Relaxed surfaces of TiCo6Ge6 (P6/mmm)

Miller indices refer to the conventional cell with roughly a = 5.0 Å, c = 7.7 Å. A slab's termination, or an adsorbate's site, needn't be the most stable one. Unless it was free, the lattice is the bulk crystal's, which may come from another functional.

A (10-10) slab (18 Co, 18 Ge and 3 Ti atoms, net moment 11.4 μB), relaxed in r2SCAN with the first 13 atoms held:
39
Lattice="4.9733 0 0 0 7.6383 0 0 0 26.1852" pbc="T T F"
Ge 0 0 11.657
Ge 0 3.819 11.657
Co 1.243 1.902 12.375
Co 3.73 1.902 12.375
Co 1.243 5.737 12.375
Co 3.73 5.737 12.375
Ge 2.487 0 13.093
Ge 2.487 3.819 13.093
Ti 0 0 14.528
Co 2.487 1.902 14.528
Ge 0 2.558 14.528
Ge 0 5.08 14.528
Co 2.487 5.737 14.528
Ge 2.487 0 7.292
Ge 2.487 3.819 7.345
Co 1.312 1.896 8.155
Co 3.661 1.896 8.155
Co 1.312 5.742 8.155
Co 3.661 5.742 8.155
Ge 0 3.819 8.475
Ge 0 0 8.593
Ti 2.487 0 10.2
Co 0 1.912 10.21
Co 0 5.726 10.21
Ge 2.487 2.584 10.3
Ge 2.487 5.054 10.3
Ge 2.487 0 15.901
Ge 2.487 3.819 16.029
Co 1.245 1.894 16.686
Co 3.728 1.894 16.686
Co 1.245 5.744 16.686
Co 3.728 5.744 16.686
Ge 0 0 17.463
Ge 0 3.819 17.491
Ti 2.487 0 18.549
Co 0 1.843 18.892
Ge 2.487 2.546 18.87
Ge 2.487 5.093 18.87
Co 0 5.795 18.892

A (10-11) slab (18 Co, 18 Ge and 3 Ti atoms, net moment 4.9 μB), relaxed in r2SCAN with the first 13 atoms held:
39
Lattice="4.9733 0 0 2.4866 8.7689 0 0 0 24.7161" pbc="T T F"
Ge 2.487 2.31 11.102
Ge 4.973 5.243 11.107
Co 4.973 2.882 11.424
Co 3.73 7.252 11.416
Co 6.217 7.252 11.416
Ge 4.973 0.506 11.733
Ti 2.487 4.538 12.358
Ge 4.973 8.57 12.983
Co 1.243 1.824 13.3
Co 3.73 1.824 13.3
Co 4.973 6.194 13.292
Ge 4.973 3.833 13.609
Ge 2.487 6.766 13.614
Ge 2.487 7.294 7.23
Ge 4.973 4.415 7.466
Co 2.487 5.015 7.63
Co 1.339 0.455 7.756
Co 3.635 0.455 7.756
Ge 2.487 2.665 7.787
Ti 4.973 6.72 8.562
Ge 4.973 2.018 9.076
Co 2.487 8.348 9.544
Co 1.265 3.962 9.586
Co 3.708 3.962 9.586
Ge 2.487 5.992 9.785
Ge 2.487 0.07 9.998
Ge 4.973 0.238 14.718
Ge 2.487 3.084 14.931
Co 3.708 5.114 15.13
Co 6.239 5.114 15.13
Co 2.487 0.728 15.172
Ge 4.973 7.058 15.64
Ti 4.973 2.356 16.154
Ge 2.487 6.411 16.929
Co 3.635 8.621 16.96
Co 6.312 8.621 16.96
Co 2.487 4.061 17.086
Ge 4.973 4.661 17.25
Ge 2.487 1.782 17.486

A (0001) slab (24 Co, 24 Ge and 4 Ti atoms, net moment 10 μB), relaxed in r2SCAN with the first 20 atoms held:
52
Lattice="4.9733 0 0 0 8.6139 0 0 0 29.9765" pbc="T T F"
Co 2.487 0 13.071
Co 1.243 2.153 13.071
Co 3.73 2.153 13.071
Co 0 4.307 13.071
Co 1.243 6.46 13.071
Co 3.73 6.46 13.071
Ge 0 0 13.727
Ge 2.487 4.307 13.727
Ge 2.487 1.436 14.988
Ge 0 2.871 14.988
Ge 0 5.743 14.988
Ge 2.487 7.178 14.988
Ge 0 0 16.249
Ge 2.487 4.307 16.249
Co 2.487 0 16.906
Co 1.243 2.153 16.906
Co 3.73 2.153 16.906
Co 0 4.307 16.906
Co 1.243 6.46 16.906
Co 3.73 6.46 16.906
Ge 0 5.671 7.231
Ge 2.487 7.25 7.231
Ge 0 0.074 8.504
Ge 2.487 4.233 8.504
Co 2.487 0.044 9.18
Co 0 4.263 9.18
Co 1.243 6.46 9.242
Co 3.73 6.46 9.242
Co 1.243 2.153 9.291
Co 3.73 2.153 9.291
Ti 0 0.001 11.136
Ti 2.487 4.306 11.136
Ge 2.487 1.43 11.183
Ge 0 2.877 11.183
Ge 0 5.709 11.162
Ge 2.487 7.212 11.162
Ti 0 -0.001 18.841
Ge 2.487 1.402 18.815
Ge 0 2.905 18.815
Ti 2.487 4.308 18.841
Ge 0 5.737 18.794
Ge 2.487 7.184 18.794
Co 1.243 2.153 20.735
Co 3.73 2.153 20.735
Co 1.243 6.46 20.686
Co 3.73 6.46 20.686
Co 0 4.351 20.797
Co 2.487 8.57 20.797
Ge 2.487 4.381 21.472
Ge 0 8.54 21.472
Ge 2.487 1.364 22.746
Ge 0 2.943 22.746

A (11-22) slab (30 Co, 30 Ge and 5 Ti atoms, net moment 9.7 μB), relaxed in r2SCAN with the first 17 atoms held:
65
Lattice="8.6139 0 0 0 9.1146 0 0 0 25.1106" pbc="T T F"
Ge 4.307 0.187 11.16
Co 0 0.737 11.518
Co 4.307 5.281 11.509
Ge 0 5.831 11.867
Co 2.153 0.059 12.56
Co 6.46 0.059 12.56
Ge 1.436 2.331 12.555
Ti 4.307 2.331 12.555
Ge 7.178 2.331 12.555
Co 2.153 4.603 12.551
Co 6.46 4.603 12.551
Ge 2.871 6.888 12.555
Ge 5.743 6.888 12.555
Ge 0 7.945 13.243
Co 0 3.924 13.593
Co 4.307 8.495 13.602
Ge 4.307 4.474 13.951
Ge 0 8.229 7.81
Ge 1.758 5.281 8.033
Ge 6.855 5.281 8.033
Co 0 3.782 8.209
Ge 2.882 0.592 8.28
Ge 5.732 0.592 8.28
Co 2.15 2.899 8.425
Co 6.464 2.899 8.425
Co 2.189 7.508 8.428
Co 6.424 7.508 8.428
Ti 4.307 4.872 8.708
Ge 0 1.459 8.955
Co 4.307 2.15 9.358
Co 0 6.432 9.443
Ge 4.307 7.281 9.684
Co 2.107 1.439 10.448
Co 6.507 1.439 10.448
Co 2.216 5.964 10.419
Co 6.398 5.964 10.419
Ti 0 3.651 10.469
Ge 2.855 3.668 10.537
Ge 5.759 3.668 10.537
Ge 1.411 8.23 10.461
Ge 7.203 8.23 10.461
Ti 0 1.01 14.642
Ge 2.855 0.994 14.574
Ge 5.759 0.994 14.574
Ge 1.411 5.546 14.649
Ge 7.203 5.546 14.649
Co 2.107 3.222 14.662
Co 6.507 3.222 14.662
Co 2.216 7.812 14.691
Co 6.398 7.812 14.691
Ge 4.307 6.495 15.427
Co 0 7.344 15.668
Co 4.307 2.511 15.753
Ge 0 3.202 16.156
Ti 4.307 8.904 16.403
Co 2.15 1.763 16.686
Co 6.464 1.763 16.686
Co 2.189 6.268 16.683
Co 6.424 6.268 16.683
Ge 2.882 4.069 16.83
Ge 5.732 4.069 16.83
Co 0 0.879 16.902
Ge 1.758 8.495 17.077
Ge 6.855 8.495 17.077
Ge 0 5.547 17.301

A (11-20) slab (30 Co, 30 Ge and 5 Ti atoms, net moment 2.5 μB), relaxed in r2SCAN with the first 17 atoms held:
65
Lattice="7.6383 0 0 0 8.6139 0 0 0 27.1331" pbc="T T F"
Co 1.902 2.153 12.323
Co 5.737 2.153 12.323
Co 1.902 6.46 12.323
Co 5.737 6.46 12.323
Co 1.902 0 13.567
Co 5.737 0 13.567
Ge 0 1.436 13.567
Ge 3.819 1.436 13.567
Ti 0 4.307 13.567
Ge 2.558 4.307 13.567
Ge 5.08 4.307 13.567
Ge 0 7.178 13.567
Ge 3.819 7.178 13.567
Co 1.902 2.153 14.81
Co 5.737 2.153 14.81
Co 1.902 6.46 14.81
Co 5.737 6.46 14.81
Ge 4.041 4.307 7.429
Co 5.665 2.695 7.504
Co 5.665 5.919 7.504
Ge 0.004 1.594 8.138
Ge 0.004 7.02 8.138
Ge 3.844 1.585 8.439
Ge 3.844 7.029 8.439
Co 1.841 0 8.546
Co 5.743 0 8.521
Ge 1.899 4.307 8.657
Ti 6.892 4.307 8.849
Co 1.854 2.068 9.769
Co 1.854 6.546 9.769
Co 5.829 2.037 9.868
Co 5.829 6.577 9.868
Ti 7.555 0 10.362
Ge 3.83 2.902 10.915
Ge 3.83 5.712 10.915
Ge 0.017 2.82 11.109
Co 1.892 4.307 11.079
Co 5.783 4.307 11.101
Ge 0.017 5.794 11.109
Ge 2.516 0 11.162
Ge 5.042 0 11.163
Ge 2.597 0 15.971
Ge 5.123 0 15.971
Ge 7.622 2.82 16.024
Co 1.855 4.307 16.032
Ge 7.622 5.794 16.024
Co 5.746 4.307 16.054
Ge 3.808 2.902 16.218
Ge 3.808 5.712 16.218
Ti 0.083 0 16.771
Co 1.809 2.037 17.265
Co 1.809 6.577 17.265
Co 5.784 2.068 17.364
Co 5.784 6.546 17.364
Ti 0.746 4.307 18.284
Ge 5.739 4.307 18.476
Co 1.895 0 18.612
Co 5.797 0 18.587
Ge 3.795 1.585 18.694
Ge 3.795 7.029 18.694
Ge 7.635 1.594 18.995
Ge 7.635 7.02 18.995
Co 1.973 2.695 19.629
Co 1.973 5.919 19.629
Ge 3.598 4.307 19.704

A (20-21) slab (30 Co, 30 Ge and 5 Ti atoms, net moment 2.2 μB), relaxed in r2SCAN with the first 26 atoms held:
65
Lattice="4.9733 0 0 2.4866 15.8721 0 0 0 24.718" pbc="T T F"
Ge 2.487 6.962 10.804
Ge 4.973 12.241 10.801
Co 1.243 4.937 10.979
Co 3.73 4.937 10.979
Co 2.487 12.873 10.979
Ge 4.973 2.897 11.15
Ti 4.973 14.703 11.495
Ge 2.487 10.638 11.841
Co 4.973 0.662 12.011
Co 3.73 8.598 12.011
Co 6.217 8.598 12.011
Ge 2.487 1.293 12.189
Ge 4.973 6.573 12.186
Ge 2.487 3.721 12.874
Ge 2.487 14.314 12.877
Co 4.973 4.353 13.052
Co 3.73 12.289 13.052
Co 6.217 12.289 13.052
Ge 4.973 10.248 13.223
Ti 2.487 6.183 13.568
Ge 4.973 2.118 13.913
Co 1.243 0.077 14.084
Co 3.73 0.077 14.084
Co 4.973 8.013 14.084
Ge 2.487 8.645 14.262
Ge 4.973 13.924 14.259
Ge 4.973 11.779 7.631
Ti 4.973 0.004 7.821
Ge 4.973 15.303 7.821
Co 2.487 1.774 7.853
Ge 4.973 2.53 7.89
Ge 2.487 7.695 7.855
Co 3.83 9.645 8.036
Co 6.117 9.645 8.036
Ge 4.973 4.868 8.817
Ge 2.487 11.568 8.825
Co 2.487 5.671 8.876
Co 3.781 13.545 8.877
Co 6.165 13.545 8.877
Ti 4.973 7.379 9.299
Ge 2.487 3.373 9.593
Co 1.273 1.197 9.884
Co 3.7 1.197 9.884
Co 2.487 9.212 9.919
Ge 2.487 15.048 10.229
Ge 4.973 9.808 10.256
Ge 2.487 11.093 14.815
Co 1.267 3.747 15.058
Co 3.706 3.747 15.058
Ge 4.973 5.737 15.112
Co 4.973 11.674 15.124
Ge 2.487 1.665 15.368
Ti 2.487 13.571 15.726
Co 1.31 7.461 16.082
Co 3.663 7.461 16.082
Co 4.973 15.282 16.164
Ge 4.973 0.237 16.288
Ge 4.973 9.424 16.379
Ge 2.487 5.393 16.476
Ge 4.973 2.815 17.038
Co 3.619 11.321 17.033
Co 6.327 11.321 17.033
Co 2.487 3.167 17.157
Ge 4.973 13.257 17.182
Ge 2.487 9.162 17.493

A (11-21) slab (30 Co, 30 Ge and 5 Ti atoms, net moment 6.2 μB), relaxed in r2SCAN with the first 23 atoms held:
65
Lattice="8.6139 0 0 4.307 8.0328 0 0 0 26.5224" pbc="T T F"
Ge 4.307 1.663 11.1
Ge 7.178 2.862 11.49
Ge 10.05 2.862 11.49
Ge 4.307 4.061 11.881
Co 2.153 0.654 12.079
Co 6.46 0.654 12.079
Co 8.614 4.685 12.084
Ti 4.307 6.493 12.673
Ge 7.178 6.493 12.673
Ge 10.05 6.493 12.673
Co 4.307 0.269 13.261
Co 6.46 4.3 13.266
Co 10.767 4.3 13.266
Ge 8.614 0.893 13.464
Ge 2.871 2.092 13.855
Ge 5.743 2.092 13.855
Ge 8.614 3.291 14.245
Co 4.307 3.915 14.448
Co 6.46 7.917 14.443
Co 10.767 7.917 14.443
Ge 5.743 5.724 15.037
Ti 8.614 5.724 15.037
Ge 11.485 5.724 15.037
Ge 6.769 7.78 7.089
Ge 6.209 0.112 7.513
Co 1.943 1.946 7.533
Co 8.646 6.849 8.031
Ti 4.382 7.79 8.207
Co 4.25 1.41 8.455
Co 6.468 5.947 8.56
Co 10.73 6.014 8.593
Ge 8.536 2.337 8.779
Ge 2.919 3.772 8.764
Ge 5.703 3.672 8.999
Ge 8.601 4.772 9.411
Co 6.443 1.471 9.574
Co 2.228 1.364 9.708
Co 4.301 5.487 9.655
Ti 8.615 7.234 10.338
Ge 5.762 7.236 10.395
Ge 11.478 7.296 10.364
Co 10.748 5.007 10.834
Co 8.621 1.077 10.86
Co 6.468 5.034 10.881
Co 6.47 3.584 15.637
Co 2.196 3.531 15.671
Co 4.317 7.517 15.682
Ge 4.311 0.158 15.813
Ge 7.168 1.308 16.233
Ge 1.46 1.268 16.28
Ge 4.288 2.565 16.655
Co 8.634 3.134 16.667
Co 6.546 7.061 16.717
Co 10.846 7.042 16.933
Ti 4.453 5.12 17.264
Ge 7.316 4.868 17.603
Ge 10.139 4.88 17.662
Co 6.371 2.735 17.938
Co 8.656 6.818 17.859
Co 2.157 2.624 18.051
Ge 4.209 7.534 18.248
Ge 5.609 0.649 18.48
Ge 2.751 0.367 18.751
Ge 8.54 2.048 18.822
Co 6.008 6.225 18.911

A (11-23) slab (36 Co, 36 Ge and 6 Ti atoms, net moment 11.7 μB), relaxed in r2SCAN with the first 28 atoms held:
78
Lattice="8.6139 0 0 4.307 10.6768 0 0 0 26.2521" pbc="T T F"
Ge 7.178 6.459 11.347
Ge 10.05 6.459 11.347
Co 4.307 3.35 11.786
Co 6.46 8.7 11.797
Co 10.767 8.7 11.797
Ge 1.436 0.252 12.237
Ti 4.307 0.252 12.237
Ge 7.178 0.252 12.237
Ge 8.614 3.82 12.245
Ge 4.307 7.362 12.228
Co 2.153 2.481 12.676
Co 6.46 2.481 12.676
Co 8.614 7.831 12.687
Ge 2.871 4.722 13.126
Ge 5.743 4.722 13.126
Co 8.614 1.613 13.565
Co 6.46 6.962 13.576
Co 10.767 6.962 13.576
Ge 4.307 2.082 14.024
Ge 8.614 5.624 14.007
Ti 4.307 9.192 14.016
Ge 7.178 9.192 14.016
Ge 10.05 9.192 14.016
Co 2.153 0.744 14.455
Co 6.46 0.744 14.455
Co 4.307 6.094 14.466
Ge 1.436 2.984 14.905
Ge 7.178 2.984 14.905
Ge 7.3 10.342 7.614
Ge 9.928 10.342 7.614
Co 8.614 2.495 8.092
Co 2.163 1.715 8.378
Co 6.451 1.715 8.378
Ge 1.709 4.034 8.367
Ge 6.905 4.034 8.367
Ge 8.614 0.16 8.692
Ge 8.614 6.998 8.753
Ti 4.307 3.359 8.925
Co 6.441 6.089 9.203
Co 10.787 6.089 9.203
Co 4.307 0.765 9.274
Ge 5.771 8.232 9.47
Ge 11.457 8.232 9.47
Co 6.443 10.4 9.923
Co 10.785 10.4 9.923
Co 8.614 4.922 10.017
Ge 8.614 9.124 10.318
Ti 8.614 2.058 10.417
Ge 4.307 5.595 10.376
Ge 2.797 1.95 10.569
Ge 5.817 1.95 10.569
Co 2.197 4.224 10.855
Co 6.416 4.224 10.855
Co 4.307 9.551 10.875
Co 8.614 10.595 15.323
Co 2.196 5.216 15.392
Co 6.418 5.216 15.392
Ge 5.821 7.465 15.696
Ge 11.407 7.465 15.696
Ti 8.614 7.431 15.809
Ge 4.307 3.814 15.881
Ge 8.614 0.273 16.055
Co 8.614 4.535 16.223
Co 6.478 9.696 16.296
Co 10.75 9.696 16.296
Ge 2.832 1.189 16.796
Ge 5.782 1.189 16.796
Co 4.307 8.624 17.034
Co 2.176 3.365 17.051
Co 6.438 3.365 17.051
Ti 4.307 5.996 17.297
Ge 8.614 2.503 17.521
Ge 8.614 9.378 17.553
Ge 6.882 5.461 17.88
Ge 10.346 5.461 17.88
Co 6.461 7.848 17.874
Co 10.767 7.848 17.874
Co 8.614 6.961 18.06

A (21-30) slab (42 Co, 42 Ge and 7 Ti atoms, net moment 18.6 μB), relaxed in r2SCAN with the first 33 atoms held:
91
Lattice="7.6383 0 0 0 13.158 0 0 0 26.3665" pbc="T T F"
Co 1.902 2.82 11.42
Co 5.737 2.82 11.42
Ti 0 9.399 11.42
Ge 2.558 9.399 11.42
Ge 5.08 9.399 11.42
Ge 0 6.579 11.962
Ge 3.819 6.579 11.962
Co 1.902 5.169 12.234
Co 5.737 5.169 12.234
Co 1.902 11.748 12.234
Co 5.737 11.748 12.234
Ge 0 3.759 12.505
Ge 3.819 3.759 12.505
Ti 0 0.94 13.048
Ge 2.558 0.94 13.048
Ge 5.08 0.94 13.048
Co 1.902 7.519 13.048
Co 5.737 7.519 13.048
Ge 0 11.278 13.59
Ge 3.819 11.278 13.59
Co 1.902 3.29 13.862
Co 5.737 3.29 13.862
Co 1.902 9.869 13.862
Co 5.737 9.869 13.862
Ge 0 8.459 14.133
Ge 3.819 8.459 14.133
Ti 0 5.639 14.675
Ge 2.558 5.639 14.675
Ge 5.08 5.639 14.675
Co 1.902 12.218 14.675
Co 5.737 12.218 14.675
Ge 0 2.82 15.218
Ge 3.819 2.82 15.218
Co 1.73 11.25 7.562
Co 5.908 11.25 7.562
Ge 2.568 0.246 8.102
Ge 5.071 0.246 8.102
Co 1.721 6.202 8.315
Co 5.917 6.202 8.315
Ge 3.819 10.214 8.361
Ti 0 12.991 8.434
Ge 0 10.094 8.521
Ge 3.819 7.42 8.703
Co 1.78 2.396 8.924
Co 5.858 2.396 8.924
Ge 0 7.532 9.066
Co 1.955 8.894 9.097
Co 5.683 8.894 9.097
Ge 2.584 4.573 9.826
Ge 5.054 4.573 9.826
Co 1.908 11.269 9.808
Co 5.73 11.269 9.808
Ti 0 4.728 9.92
Ge 3.819 1.902 10.216
Ge 0 1.91 10.307
Co 1.904 0.479 10.588
Co 5.734 0.479 10.588
Co 1.929 7.032 10.564
Co 5.709 7.032 10.564
Ge 3.819 12.238 10.816
Ge 0 12.201 10.928
Co 1.887 1.399 15.473
Co 5.752 1.399 15.473
Co 1.9 7.991 15.488
Co 5.739 7.991 15.488
Ge 3.819 0.017 15.784
Ge 0 13.084 15.782
Ge 2.579 10.319 16.226
Ge 5.059 10.319 16.226
Ti 0 10.278 16.305
Co 1.912 3.697 16.413
Co 5.726 3.697 16.413
Co 1.877 6.038 16.963
Co 5.762 6.038 16.963
Ge 0 7.445 17.026
Ge 3.819 7.435 17.079
Co 1.919 12.762 17.203
Co 5.719 12.762 17.203
Ge 3.819 4.763 17.308
Ge 0 4.653 17.435
Ti 0 1.789 17.671
Ge 2.556 1.849 17.836
Ge 5.082 1.849 17.836
Co 1.9 8.542 17.852
Co 5.738 8.542 17.852
Co 1.878 10.766 18.54
Co 5.761 10.766 18.54
Ge 3.819 12.075 18.451
Ge 0 12.231 18.521
Ge 0 9.394 19.025
Ge 3.819 9.386 19.006

A (20-23) slab (42 Co, 42 Ge and 7 Ti atoms, net moment 5.8 μB), relaxed in r2SCAN with the first 39 atoms held:
91
Lattice="4.9733 0 0 2.4866 20.0081 0 0 0 27.8691" pbc="T T F"
Ge 4.973 13.518 11.742
Co 1.243 5.893 11.874
Co 3.73 5.893 11.874
Co 4.973 15.897 11.874
Ge 4.973 18.288 12.016
Ti 2.487 3.051 12.29
Ge 4.973 9.711 12.283
Ge 2.487 16.398 12.298
Ge 2.487 7.821 12.564
Co 1.243 0.208 12.707
Co 3.73 0.208 12.707
Co 2.487 10.212 12.707
Ge 2.487 12.591 12.838
Ge 4.973 2.123 13.386
Co 4.973 4.502 13.518
Co 3.73 14.507 13.518
Co 6.217 14.507 13.518
Ge 4.973 6.894 13.661
Ge 2.487 5.004 13.942
Ti 4.973 11.664 13.935
Ge 2.487 18.324 13.927
Ge 4.973 16.434 14.209
Co 1.243 8.821 14.351
Co 3.73 8.821 14.351
Co 4.973 18.825 14.351
Ge 2.487 1.196 14.483
Ge 2.487 10.737 15.031
Co 1.243 3.112 15.163
Co 3.73 3.112 15.163
Co 2.487 13.116 15.163
Ge 2.487 15.507 15.305
Ti 4.973 0.269 15.579
Ge 2.487 6.93 15.571
Ge 4.973 13.617 15.586
Ge 4.973 5.039 15.853
Co 4.973 7.431 15.995
Co 3.73 17.435 15.995
Co 6.217 17.435 15.995
Ge 4.973 9.81 16.127
Ge 4.973 3.617 7.556
Co 2.487 4.292 7.793
Ge 2.487 6.689 7.792
Co 1.159 8.523 8.638
Co 3.814 8.523 8.638
Ti 4.973 5.914 8.872
Ge 4.973 10.67 9.103
Ge 2.487 12.435 9.103
Co 4.973 13.008 9.405
Ge 4.973 15.308 9.42
Co 1.261 2.997 9.468
Co 3.713 2.997 9.468
Ge 2.487 4.972 10.079
Co 2.487 7.321 10.24
Ge 2.487 9.784 10.249
Co 3.669 17.141 10.28
Co 6.277 17.141 10.28
Ge 2.487 1.122 10.62
Ti 2.487 14.472 10.616
Ge 4.973 7.713 10.766
Ge 2.487 19.232 10.783
Co 4.973 1.53 11.018
Co 3.75 11.596 11.101
Co 6.196 11.596 11.101
Ge 4.973 3.961 11.223
Ge 4.973 19.373 16.654
Co 3.75 11.733 16.764
Co 6.196 11.733 16.764
Co 2.487 1.793 16.861
Ge 2.487 4.119 17.105
Ge 4.973 15.618 17.094
Ge 4.973 2.129 17.171
Ti 2.487 8.859 17.264
Co 1.302 6.193 17.585
Co 3.671 6.193 17.585
Ge 2.487 13.547 17.622
Co 2.487 16.022 17.63
Ge 2.487 18.387 17.799
Co 1.221 0.337 18.378
Co 3.752 0.337 18.378
Ge 4.973 8.023 18.452
Co 4.973 10.321 18.465
Ge 2.487 10.911 18.767
Ge 4.973 12.658 18.775
Ti 4.973 17.436 18.907
Co 3.823 14.816 19.221
Co 6.123 14.816 19.221
Ge 2.487 2.239 19.299
Ge 2.487 16.608 20.101
Co 2.487 18.922 20.076
Ge 4.973 1.321 20.362
Ge 4.973 19.559 20.354
